Relaxed crystal structures

Lu2SnO4 (Immm), relaxed in r2SCAN+rVV10:
{"group": "Immm", "cell": {"a": 3.24, "b": 5.609, "c": 11.51}, "sites": [["Lu", "4i", 0, 0, 0.2996], ["Sn", "2a", 0, 0, 0], ["O", "8l", 0, 0.252, 0.15]]}

Lu2SnO4 (Pmmn), relaxed in r2SCAN+rVV10:
{"group": "Pmmn", "origin": 2, "cell": {"a": 3.78, "b": 3.715, "c": 15.053}, "sites": [["Lu", "2b", 0.25, 0.75, 0.0757], ["Lu", "2b", 0.25, 0.75, 0.7367], ["Sn", "2b", 0.25, 0.75, 0.4164], ["O", "2a", 0.25, 0.25, 0.9801], ["O", "2a", 0.25, 0.25, 0.1676], ["O", "2a", 0.25, 0.25, 0.3468], ["O", "2a", 0.25, 0.25, 0.6699]]}

Lu2O3 (P42/nmc), relaxed in r2SCAN+rVV10:
{"group": "P4_2/nmc", "origin": 1, "cell": {"a": 3.754, "c": 10.047}, "sites": [["Lu", "4d", 0, 0.5, 0.1361], ["O", "2a", 0, 0, 0], ["O", "4c", 0, 0, 0.2785]]}

Lu2SnO4 (P212121), relaxed in r2SCAN+rVV10:
{"group": "P2_12_12_1", "cell": {"a": 10.16, "b": 3.345, "c": 11.804}, "sites": [["Sn", "4a", 0.752, 0.5228, 0.8933], ["Lu", "4a", 0.4127, 0.2715, 0.3587], ["Lu", "4a", 0.4335, 0.2447, 0.8722], ["O", "4a", 0.2022, 0.2569, 0.3997], ["O", "4a", 0.1146, 0.2313, 0.7294], ["O", "4a", 0.5321, 0.2694, 0.0344], ["O", "4a", 0.4217, 0.241, 0.6804]]}

Lu2SnO4 (P-1), relaxed in r2SCAN+rVV10:
{"group": "P-1", "cell": {"a": 8.251, "b": 6.402, "c": 12.681, "alpha": 81.69, "beta": 76.41, "gamma": 84.36}, "sites": [["Sn", "2i", 0.2988, 0.0991, 0.0259], ["Sn", "2i", 0.8134, 0.3374, 0.1076], ["Sn", "2i", 0.928, 0.7441, 0.211], ["Lu", "2i", 0.3951, 0.5318, 0.1316], ["Lu", "2i", 0.4837, 0.0183, 0.2658], ["Lu", "2i", 0.0768, 0.2033, 0.3082], ["Lu", "2i", 0.6074, 0.4418, 0.372], ["Lu", "2i", 0.1397, 0.6654, 0.4122], ["Lu", "2i", 0.7054, 0.8591, 0.4763], ["O", "2i", 0.6696, 0.5411, 0.013], ["O", "2i", 0.4736, 0.8681, 0.102], ["O", "2i", 0.2929, 0.204, 0.1777], ["O", "2i", 0.5743, 0.3394, 0.2119], ["O", "2i", 0.8673, 0.4123, 0.2668], ["O", "2i", 0.1697, 0.5936, 0.2491], ["O", "2i", 0.6582, 0.7673, 0.3076], ["O", "2i", 0.9441, 0.9117, 0.3409], ["O", "2i", 0.2605, -0.0358, 0.3885], ["O", "2i", 0.5523, 0.1223, 0.4099], ["O", "2i", 0.0693, 0.3207, 0.4536], ["O", "2i", 0.3469, 0.4899, 0.4736]]}

Lu2SnO4 (P212121), relaxed in r2SCAN+rVV10:
{"group": "P2_12_12_1", "cell": {"a": 10.651, "b": 3.402, "c": 11.018}, "sites": [["Lu", "4a", 0.0949, 0.2454, 0.8544], ["Lu", "4a", 0.1401, 0.2297, 0.4902], ["Sn", "4a", 0.1231, 0.3878, 0.1794], ["O", "4a", 0.0388, 0.2444, 0.6596], ["O", "4a", -0.014, 0.2275, 0.0433], ["O", "4a", 0.2334, 0.2703, 1.0326], ["O", "4a", 0.2616, 0.2375, 0.3196]]}

Lu2SnO4 (P21/c), relaxed in r2SCAN+rVV10:
{"group": "P2_1/c", "cell": {"a": 9.272, "b": 6.907, "c": 6.367, "beta": 104.83}, "sites": [["Lu", "4e", 0.1419, 0.1489, 0.4489], ["Lu", "4e", 0.5333, 0.6233, 0.2472], ["Sn", "4e", 0.1781, 0.6489, 0.4733], ["O", "4e", 0.2137, 0.4009, 0.6559], ["O", "4e", 0.0731, 0.4519, 0.2354], ["O", "4e", 0.4039, 0.6443, 0.5154], ["O", "4e", 0.3807, 0.3987, 0.0668]]}

Lu2SnO4 (C2/c), relaxed in r2SCAN+rVV10:
{"group": "C2/c", "cell": {"a": 18.353, "b": 6.893, "c": 6.407, "beta": 92.11}, "sites": [["Lu", "8f", 0.0788, 0.9043, 0.8937], ["Lu", "8f", 0.2658, 0.3673, 0.2655], ["Sn", "8f", 0.0883, 0.3988, 0.9029], ["O", "8f", 0.1098, 0.1654, 0.7152], ["O", "8f", 0.0423, 0.1689, 0.0702], ["O", "8f", 0.2, 0.395, 0.9491], ["O", "8f", 0.1946, 0.1412, 0.3805]]}

Lu2SnO4 (C2/c), relaxed in r2SCAN+rVV10:
{"group": "C2/c", "cell": {"a": 12.585, "b": 10.777, "c": 6.35, "beta": 99.11}, "sites": [["Lu", "8f", 0.1307, 0.2676, 0.1399], ["Lu", "8f", 0.3894, 0.0898, 0.3683], ["Sn", "8f", 0.1343, 0.9124, 0.146], ["O", "8f", 0.1875, 0.7558, 0.3204], ["O", "8f", 0.0675, 0.7776, 0.9375], ["O", "8f", 0.3001, 0.9261, 0.148], ["O", "8f", 0.4407, 0.0881, 0.0446]]}

Lu2SnO4 (P2/c), relaxed in r2SCAN+rVV10:
{"group": "P2/c", "cell": {"a": 9.128, "b": 6.967, "c": 6.454, "beta": 91.9}, "sites": [["Lu", "4g", 0.1597, 0.9106, 0.8942], ["Lu", "2f", 0.5, 0.3675, 0.25], ["Lu", "2f", 0.5, 0.8735, 0.25], ["Sn", "4g", 0.1653, 0.3909, 0.8897], ["O", "4g", 0.2133, 0.1628, 0.7105], ["O", "4g", 0.085, 0.1693, 0.0729], ["O", "4g", 0.3911, 0.3865, 0.9341], ["O", "4g", 0.3963, 0.1256, 0.3978]]}

Lu2SnO4 (R-3), relaxed in r2SCAN+rVV10:
{"group": "R-3", "cell": {"a": 16.092, "c": 8.896}, "sites": [["Sn", "18f", 0.1256, 0.1368, 0.1589], ["Lu", "18f", 0.9607, 0.2528, 0.2042], ["Lu", "18f", 0.1198, 0.2936, 0.5062], ["O", "18f", 0.9698, 0.2472, 0.4585], ["O", "18f", 0.9708, 0.2272, 0.9591], ["O", "18f", 0.1011, 0.2397, 0.2679], ["O", "18f", 0.1001, 0.2509, 0.7443]]}

Lu2SnO4 (I4/m), relaxed in r2SCAN+rVV10:
{"group": "I4/m", "cell": {"a": 13.022, "c": 5.482}, "sites": [["Sn", "8h", 0.2023, 0.9843, 0], ["Lu", "8h", 0.2624, 0.1695, 0.5], ["Lu", "8h", 0.3524, 0.9191, 0.5], ["O", "16i", 0.3248, 0.049, 0.2486], ["O", "16i", 0.2364, 0.8556, 0.2483]]}
